Relaxed structures from a DFT study of NMe3 adsorbed on bare monoclinic WO3(001)

They can include metastable forms and reference structures, such as a clean host or a free molecule. Learned potentials proposed many of the starting structures, and made any amorphous part.

A slab (C3H9NO96W32), relaxed in r2SCAN+rVV10 with the first 64 atoms held:
141
Lattice="10.4162 0 0 -0.0416 10.4161 0 0 0 37" pbc="T T F"
O 4.424 1.112 5
O 9.318 1.441 5.007
O 9.612 6.32 5
O 4.089 6.649 5.007
W 4.149 1.048 6.661
W 9.277 1.123 6.662
O 8.126 4.812 6.746
O 2.88 4.854 6.699
W 4.048 6.331 6.662
W 9.336 6.256 6.661
O 2.897 10.02 6.746
O 8.067 10.062 6.699
O 2.665 2.281 6.782
O 5.561 5.127 6.781
O 7.852 7.489 6.782
O 0.332 10.335 6.781
O 7.856 2.3 7.171
O 0.109 2.528 7.24
O 5.28 2.561 7.194
O 0.368 5.108 7.168
O 2.628 7.508 7.171
O 5.297 7.737 7.24
O 0.051 7.769 7.194
O 5.555 10.316 7.168
W 1.564 3.659 7.407
W 6.673 3.763 7.408
W 6.751 8.867 7.407
W 1.444 8.971 7.408
O 9.296 0.739 8.964
O 3.805 1.02 8.976
O 4.067 5.947 8.964
O 8.992 6.228 8.976
O 1.916 3.687 9.095
O 6.723 4.072 9.104
O 7.103 8.895 9.095
O 1.494 9.28 9.104
W 4.215 0.994 10.665
W 9.344 1.102 10.664
O 0.459 2.131 10.727
O 5.624 2.179 10.667
O 8.207 2.538 10.728
O 0.05 4.708 10.725
W 9.402 6.202 10.665
W 4.115 6.31 10.664
O 5.646 7.339 10.727
O 0.395 7.387 10.667
O 2.978 7.746 10.728
O 5.237 9.916 10.725
O 3.039 2.491 11.233
O 5.211 4.751 11.222
O 2.626 5.152 11.223
O 8.226 7.699 11.233
O -0.018 9.959 11.222
O 7.813 10.36 11.223
W 1.601 3.622 11.293
W 6.707 3.693 11.293
O 7.883 5.107 11.284
W 6.788 8.83 11.293
W 1.478 8.902 11.293
O 2.654 10.315 11.284
O 4.554 1.029 12.857
O 9.432 1.367 12.868
O 9.741 6.237 12.857
O 4.203 6.575 12.868
O 6.738 3.245 12.974
O 1.194 3.596 12.985
O 1.499 8.465 12.979
O 6.394 8.813 12.99
W 4.134 0.993 14.546
O 3.058 4.715 14.529
W 4.243 6.121 14.544
W 9.322 6.199 14.547
W 9.467 0.942 14.567
O 2.71 2.137 14.6
O 8.318 4.669 14.607
O 5.752 5.077 14.594
O 7.904 7.35 14.592
O 3.083 9.882 14.596
O 8.257 9.942 14.604
O 0.5 10.3 14.658
O 7.958 2.085 15.106
O 5.285 2.495 15.124
O 0.481 5.139 15.121
O 2.738 7.287 15.101
O 0.059 7.698 15.129
O 5.656 10.336 15.128
O 0.125 2.464 15.168
W 6.813 3.507 15.18
W 1.535 3.642 15.173
O 5.321 7.649 15.17
W 1.589 8.71 15.163
W 6.72 8.843 15.174
O 4.244 5.695 16.65
O 3.791 0.95 16.736
O 8.97 6.129 16.727
O 9.461 0.694 16.889
O 1.942 3.612 16.865
O 6.887 3.855 16.885
O 7.136 8.804 16.863
O 1.672 9.089 16.86
W 4.315 6.053 18.337
W 4.143 0.977 18.424
W 9.334 6.181 18.413
O 0.451 7.234 18.5
O 5.716 7.232 18.539
O 3.165 7.57 18.518
W 9.563 0.853 18.629
O 5.646 2.057 18.593
O 5.307 9.914 18.631
O 0.113 4.702 18.7
O 0.523 2.08 18.773
O 8.314 2.326 18.881
O 5.336 4.678 18.974
O 2.798 5.108 19.006
O 8.311 7.57 19.049
O 0.178 9.799 18.998
O 3.104 2.387 19.054
O 8.016 4.989 19.129
W 1.709 8.625 19.073
W 6.753 8.801 19.119
O 2.811 10.188 19.136
O 7.965 10.203 19.097
W 6.879 3.475 19.174
W 1.616 3.659 19.168
O 1.691 8.205 20.717
O 6.649 3.297 20.841
O 6.435 8.663 20.777
O 1.46 3.695 20.852
H 1.434 1.39 21.001
N 9.789 0.88 21.159
H 9.695 2.992 21.269
H 9.333 9.232 21.306
H 1.06 10.13 21.465
C 0.786 0.743 21.578
H 8.175 2.145 21.613
H 7.946 10.295 21.623
C 9.25 2.122 21.743
C 9.015 10.167 21.766
H 0.876 1.014 22.635
H 9.474 2.157 22.815
H 9.225 10.125 22.841

A slab (C3H9NO96W32), relaxed in r2SCAN+rVV10 with the first 64 atoms held:
141
Lattice="10.4162 0 0 -0.0416 10.4161 0 0 0 37" pbc="T T F"
O 4.424 1.112 5
O 9.318 1.441 5.007
O 9.612 6.32 5
O 4.089 6.649 5.007
W 4.149 1.048 6.661
W 9.277 1.123 6.662
O 8.126 4.812 6.746
O 2.88 4.854 6.699
W 4.048 6.331 6.662
W 9.336 6.256 6.661
O 2.897 10.02 6.746
O 8.067 10.062 6.699
O 2.665 2.281 6.782
O 5.561 5.127 6.781
O 7.852 7.489 6.782
O 0.332 10.335 6.781
O 7.856 2.3 7.171
O 0.109 2.528 7.24
O 5.28 2.561 7.194
O 0.368 5.108 7.168
O 2.628 7.508 7.171
O 5.297 7.737 7.24
O 0.051 7.769 7.194
O 5.555 10.316 7.168
W 1.564 3.659 7.407
W 6.673 3.763 7.408
W 6.751 8.867 7.407
W 1.444 8.971 7.408
O 9.296 0.739 8.964
O 3.805 1.02 8.976
O 4.067 5.947 8.964
O 8.992 6.228 8.976
O 1.916 3.687 9.095
O 6.723 4.072 9.104
O 7.103 8.895 9.095
O 1.494 9.28 9.104
W 4.215 0.994 10.665
W 9.344 1.102 10.664
O 0.459 2.131 10.727
O 5.624 2.179 10.667
O 8.207 2.538 10.728
O 0.05 4.708 10.725
W 9.402 6.202 10.665
W 4.115 6.31 10.664
O 5.646 7.339 10.727
O 0.395 7.387 10.667
O 2.978 7.746 10.728
O 5.237 9.916 10.725
O 3.039 2.491 11.233
O 5.211 4.751 11.222
O 2.626 5.152 11.223
O 8.226 7.699 11.233
O -0.018 9.959 11.222
O 7.813 10.36 11.223
W 1.601 3.622 11.293
W 6.707 3.693 11.293
O 7.883 5.107 11.284
W 6.788 8.83 11.293
W 1.478 8.902 11.293
O 2.654 10.315 11.284
O 4.554 1.029 12.857
O 9.432 1.367 12.868
O 9.741 6.237 12.857
O 4.203 6.575 12.868
O 6.728 3.256 12.979
O 1.207 3.605 12.99
O 1.509 8.453 12.974
O 6.382 8.804 12.985
W 9.472 0.913 14.544
W 4.135 0.991 14.547
W 9.322 6.201 14.547
O 8.246 9.923 14.529
O 2.717 2.141 14.593
O 3.07 4.734 14.604
O 8.313 4.673 14.595
W 4.239 6.15 14.567
O 7.898 7.345 14.601
O 3.09 9.877 14.607
O 0.524 10.285 14.595
O 5.73 5.092 14.658
O 7.968 2.079 15.101
O 5.288 2.49 15.13
O 0.469 5.128 15.128
O 2.73 7.293 15.105
O 0.056 7.703 15.124
O 5.669 10.347 15.121
O 0.135 2.441 15.171
W 6.818 3.502 15.163
W 1.533 3.635 15.174
O 5.313 7.672 15.168
W 1.585 8.715 15.18
W 6.723 8.85 15.172
O 9.474 0.487 16.65
O 3.783 0.92 16.728
O 8.979 6.157 16.736
O 1.951 3.596 16.862
O 6.902 3.88 16.86
O 4.233 5.903 16.889
O 7.13 8.82 16.865
O 1.66 9.063 16.885
W 9.547 0.845 18.337
W 4.146 0.971 18.414
W 9.33 6.184 18.424
O 0.532 2.024 18.538
O 5.681 2.026 18.502
O 8.397 2.362 18.519
O 0.122 4.706 18.63
W 4.337 6.061 18.629
O 0.42 7.264 18.594
O 5.303 9.911 18.701
O 5.713 7.288 18.772
O 3.087 7.534 18.883
O 3.126 2.363 19.049
O 5.41 4.591 18.998
O 0.11 9.886 18.973
O 7.988 10.316 19.006
W 6.938 3.413 19.073
W 1.568 3.593 19.118
O 2.781 4.995 19.096
O 8.041 4.98 19.134
O 8.294 7.596 19.053
O 2.789 10.196 19.129
W 1.651 8.68 19.174
W 6.806 8.868 19.168
O 6.922 2.998 20.717
O 1.25 3.455 20.776
O 1.42 8.504 20.842
O 6.651 8.902 20.852
H 6.621 6.596 20.998
N 4.561 6.088 21.157
H 4.146 4.024 21.305
H 4.468 8.199 21.265
H 6.289 4.92 21.463
H 2.759 5.087 21.621
C 5.974 5.95 21.576
H 2.948 7.353 21.609
C 4.022 7.33 21.739
C 3.828 4.959 21.764
H 6.064 6.222 22.633
H 4.039 4.917 22.839
H 4.246 7.366 22.812

A slab (C3H9NO96W32), relaxed in r2SCAN+rVV10 with the first 64 atoms held:
141
Lattice="10.4162 0 0 -0.0416 10.4161 0 0 0 37" pbc="T T F"
O 4.424 1.112 5
O 9.318 1.441 5.007
O 9.612 6.32 5
O 4.089 6.649 5.007
W 4.149 1.048 6.661
W 9.277 1.123 6.662
O 8.126 4.812 6.746
O 2.88 4.854 6.699
W 4.048 6.331 6.662
W 9.336 6.256 6.661
O 2.897 10.02 6.746
O 8.067 10.062 6.699
O 2.665 2.281 6.782
O 5.561 5.127 6.781
O 7.852 7.489 6.782
O 0.332 10.335 6.781
O 7.856 2.3 7.171
O 0.109 2.528 7.24
O 5.28 2.561 7.194
O 0.368 5.108 7.168
O 2.628 7.508 7.171
O 5.297 7.737 7.24
O 0.051 7.769 7.194
O 5.555 10.316 7.168
W 1.564 3.659 7.407
W 6.673 3.763 7.408
W 6.751 8.867 7.407
W 1.444 8.971 7.408
O 9.296 0.739 8.964
O 3.805 1.02 8.976
O 4.067 5.947 8.964
O 8.992 6.228 8.976
O 1.916 3.687 9.095
O 6.723 4.072 9.104
O 7.103 8.895 9.095
O 1.494 9.28 9.104
W 4.215 0.994 10.665
W 9.344 1.102 10.664
O 0.459 2.131 10.727
O 5.624 2.179 10.667
O 8.207 2.538 10.728
O 0.05 4.708 10.725
W 9.402 6.202 10.665
W 4.115 6.31 10.664
O 5.646 7.339 10.727
O 0.395 7.387 10.667
O 2.978 7.746 10.728
O 5.237 9.916 10.725
O 3.039 2.491 11.233
O 5.211 4.751 11.222
O 2.626 5.152 11.223
O 8.226 7.699 11.233
O -0.018 9.959 11.222
O 7.813 10.36 11.223
W 1.601 3.622 11.293
W 6.707 3.693 11.293
O 7.883 5.107 11.284
W 6.788 8.83 11.293
W 1.478 8.902 11.293
O 2.654 10.315 11.284
O 4.554 1.029 12.857
O 9.432 1.367 12.868
O 9.741 6.237 12.857
O 4.203 6.575 12.868
O 6.742 3.249 12.975
O 1.207 3.578 12.99
O 1.527 8.465 12.978
O 6.381 8.797 12.985
W 9.47 0.908 14.547
O 3.065 4.714 14.542
W 4.24 6.117 14.547
W 9.335 6.206 14.545
O 8.258 9.919 14.542
W 4.177 0.997 14.567
O 8.321 4.671 14.596
O 5.75 5.085 14.613
O 7.902 7.351 14.585
O 0.524 10.292 14.613
O 2.735 2.121 14.661
O 3.114 9.889 14.66
O 7.975 2.081 15.12
O 5.306 2.503 15.116
O 0.481 5.125 15.102
O 2.747 7.285 15.119
O 0.074 7.704 15.104
O 5.696 10.343 15.091
O 0.132 2.437 15.182
W 6.84 3.514 15.181
W 1.532 3.62 15.167
O 5.319 7.65 15.188
W 1.608 8.718 15.171
W 6.723 8.827 15.173
O 9.442 0.505 16.721
O 4.248 5.701 16.728
O 8.982 6.168 16.665
O 4.02 0.935 16.901
O 1.94 3.622 16.856
O 6.888 3.882 16.883
O 7.12 8.841 16.869
O 1.653 9.08 16.872
W 9.389 6.222 18.341
W 9.512 0.797 18.42
W 4.306 6.023 18.422
O 0.127 4.71 18.536
O 0.501 7.247 18.486
W 4.218 1.021 18.637
O 0.468 2.027 18.634
O 8.358 2.348 18.645
O 5.721 7.248 18.586
O 3.17 7.533 18.664
O 5.699 2.126 18.771
O 8.386 7.634 18.941
O 5.353 9.913 18.9
O 3.028 2.396 18.999
O 0.143 9.849 19.017
W 1.541 3.609 19.1
O 5.415 4.707 19.097
O 2.807 5.032 19.063
O 8.084 5.064 19.086
W 1.708 8.663 19.117
O 2.79 10.167 19.113
O 7.991 10.259 19.113
W 7.007 3.52 19.177
W 6.792 8.754 19.161
O 1.206 3.584 20.763
O 1.606 8.316 20.772
O 6.683 8.48 20.827
O 7.091 3.302 20.852
H 4.788 3.282 21.016
H 6.382 1.084 21.204
N 4.27 1.223 21.176
H 2.205 0.848 21.404
H 3.125 2.96 21.524
C 4.155 2.635 21.609
H 3.206 9.846 21.63
H 5.473 10.005 21.605
C 5.521 0.666 21.72
C 3.152 0.497 21.81
H 4.458 2.716 22.658
H 5.605 0.903 22.786
H 3.163 0.676 22.892

A slab (C3H9NO96W32), relaxed in r2SCAN+rVV10 with the first 64 atoms held:
141
Lattice="10.4162 0 0 -0.0416 10.4161 0 0 0 37" pbc="T T F"
O 4.424 1.112 5
O 9.318 1.441 5.007
O 9.612 6.32 5
O 4.089 6.649 5.007
W 4.149 1.048 6.661
W 9.277 1.123 6.662
O 8.126 4.812 6.746
O 2.88 4.854 6.699
W 4.048 6.331 6.662
W 9.336 6.256 6.661
O 2.897 10.02 6.746
O 8.067 10.062 6.699
O 2.665 2.281 6.782
O 5.561 5.127 6.781
O 7.852 7.489 6.782
O 0.332 10.335 6.781
O 7.856 2.3 7.171
O 0.109 2.528 7.24
O 5.28 2.561 7.194
O 0.368 5.108 7.168
O 2.628 7.508 7.171
O 5.297 7.737 7.24
O 0.051 7.769 7.194
O 5.555 10.316 7.168
W 1.564 3.659 7.407
W 6.673 3.763 7.408
W 6.751 8.867 7.407
W 1.444 8.971 7.408
O 9.296 0.739 8.964
O 3.805 1.02 8.976
O 4.067 5.947 8.964
O 8.992 6.228 8.976
O 1.916 3.687 9.095
O 6.723 4.072 9.104
O 7.103 8.895 9.095
O 1.494 9.28 9.104
W 4.215 0.994 10.665
W 9.344 1.102 10.664
O 0.459 2.131 10.727
O 5.624 2.179 10.667
O 8.207 2.538 10.728
O 0.05 4.708 10.725
W 9.402 6.202 10.665
W 4.115 6.31 10.664
O 5.646 7.339 10.727
O 0.395 7.387 10.667
O 2.978 7.746 10.728
O 5.237 9.916 10.725
O 3.039 2.491 11.233
O 5.211 4.751 11.222
O 2.626 5.152 11.223
O 8.226 7.699 11.233
O -0.018 9.959 11.222
O 7.813 10.36 11.223
W 1.601 3.622 11.293
W 6.707 3.693 11.293
O 7.883 5.107 11.284
W 6.788 8.83 11.293
W 1.478 8.902 11.293
O 2.654 10.315 11.284
O 4.554 1.029 12.857
O 9.432 1.367 12.868
O 9.741 6.237 12.857
O 4.203 6.575 12.868
O 6.739 3.251 12.977
O 1.203 3.59 12.988
O 1.509 8.461 12.977
O 6.391 8.8 12.988
W 4.236 6.13 14.55
W 9.465 0.923 14.553
W 4.151 0.988 14.55
O 2.724 2.134 14.614
O 3.063 4.721 14.554
O 8.32 4.674 14.61
O 5.741 5.084 14.616
W 9.338 6.197 14.55
O 7.911 7.344 14.611
O 3.092 9.881 14.609
O 8.251 9.931 14.564
O 0.512 10.293 14.622
O 7.971 2.09 15.12
O 5.297 2.491 15.124
O 0.485 5.128 15.116
O 2.74 7.295 15.116
O 0.067 7.7 15.126
O 5.672 10.335 15.118
O 0.135 2.444 15.183
W 6.82 3.514 15.178
W 1.54 3.625 15.18
O 5.319 7.652 15.177
W 1.592 8.721 15.178
W 6.725 8.83 15.181
O 9.46 0.547 16.745
O 3.836 0.924 16.742
O 4.232 5.749 16.729
O 9.018 6.135 16.739
O 1.956 3.609 16.869
O 6.872 3.893 16.877
O 7.131 8.799 16.872
O 1.654 9.097 16.877
W 9.493 0.866 18.445
W 4.191 0.961 18.43
W 4.263 6.063 18.426
W 9.378 6.172 18.426
O 0.486 2.073 18.63
O 5.648 2.09 18.592
O 8.31 2.33 18.63
O 0.419 7.306 18.575
O 3.097 7.533 18.637
O 0.167 4.731 18.682
O 5.667 7.261 18.673
O 5.348 9.928 18.684
O 3.099 2.341 19.063
O 5.385 4.702 19.065
O 2.823 5.02 19.097
O 8.07 4.973 19.143
O 8.287 7.546 19.072
O 0.169 9.916 19.073
O 8.003 10.216 19.077
W 6.892 3.503 19.161
W 1.604 3.566 19.171
W 1.666 8.705 19.153
W 6.789 8.772 19.18
O 2.84 10.184 19.151
H 9.539 1.34 20.832
O 6.864 3.168 20.818
O 1.329 3.498 20.838
O 1.635 8.359 20.809
O 6.537 8.73 20.851
H 9.66 9.169 21.444
H 1.382 0.53 21.644
C 9.243 1.403 21.917
H 8.169 1.235 21.969
H 9.481 2.423 22.219
C 9.485 9.499 22.481
N 9.959 0.447 22.694
C 0.975 0.645 22.663
H 8.417 9.417 22.685
H 1.214 1.652 23.004
H 10.034 8.832 23.144
H 1.422 10.331 23.308
